Relaxed structures: I4/mmm In(001) on Pm-3m MgAg(100)

1 cell of In(001) on 1 of MgAg(100), with [010] along [010]; the film is strained by −0.6% and −0.6% in the plane and +1.8% along its normal. The learned potential PET-MAD placed the film on the substrate, for up to three pairs of terminations. DFT then relaxed up to 6 Å on each side of the interface, with the rest of the substrate held and the rest of the film rigid, and the same atoms of each slab alone.

The interface (4 Ag, 5 In and 4 Mg atoms), relaxed in r2SCAN+rVV10:
13
Lattice="3.2858 0 0 0 3.2858 0 0 0 35.84" pbc="T T F"
Mg 3.285 3.285 6.63
Ag 1.643 1.644 8.176
Mg 0 3.285 9.844
Ag 1.643 1.643 11.443
Mg 0 0 13.086
Ag 1.641 1.647 14.718
Mg 3.282 0.007 16.322
Ag 1.637 1.653 17.953
In 3.271 0.023 19.767
In 1.548 1.772 22.149
In 3.217 0.105 24.654
In 1.574 1.739 27.017
In 3.217 0.1 29.398

The slab of Pm-3m MgAg(100) alone (4 Ag and 4 Mg atoms), relaxed in r2SCAN+rVV10:
8
Lattice="3.2858 0 0 0 3.2858 0 0 0 25.6" pbc="T T F"
Mg 3.285 3.285 7.163
Ag 1.643 1.644 8.708
Mg 0 3.285 10.377
Ag 1.643 1.643 11.976
Mg 0 0 13.619
Ag 1.641 1.643 15.233
Mg 3.284 3.285 16.899
Ag 1.642 1.642 18.437

The strained slab of I4/mmm In(001) alone (5 In atoms), relaxed in r2SCAN+rVV10:
5
Lattice="3.2858 0 0 0 3.2858 0 0 0 23.04" pbc="T T F"
In 3.18 0.119 6.522
In 1.541 1.776 9.054
In 3.188 0.165 11.519
In 1.544 1.799 13.883
In 3.188 0.161 16.264

The interface (4 Ag, 5 In and 4 Mg atoms), relaxed in r2SCAN+rVV10:
13
Lattice="3.2858 0 0 0 3.2858 0 0 0 36" pbc="T T F"
Ag 1.641 1.643 6.54
Mg 3.284 3.285 8.085
Ag 1.641 1.644 9.75
Mg 0 0 11.366
Ag 1.643 1.643 13.009
Mg 3.284 0.003 14.62
Ag 1.644 1.646 16.239
Mg 3.281 3.284 17.878
In 1.622 1.641 19.971
In 3.262 0.012 22.314
In 1.622 1.721 24.716
In 3.265 0.07 27.08
In 1.622 1.717 29.46

The slab of Pm-3m MgAg(100) alone (4 Ag and 4 Mg atoms), relaxed in r2SCAN+rVV10:
8
Lattice="3.2858 0 0 0 3.2858 0 0 0 25.6" pbc="T T F"
Ag 1.641 1.643 7.151
Mg 3.284 3.285 8.697
Ag 1.641 1.644 10.361
Mg 0 0 11.977
Ag 1.643 1.643 13.62
Mg 0 0 15.259
Ag 1.643 1.643 16.93
Mg 0 0 18.466
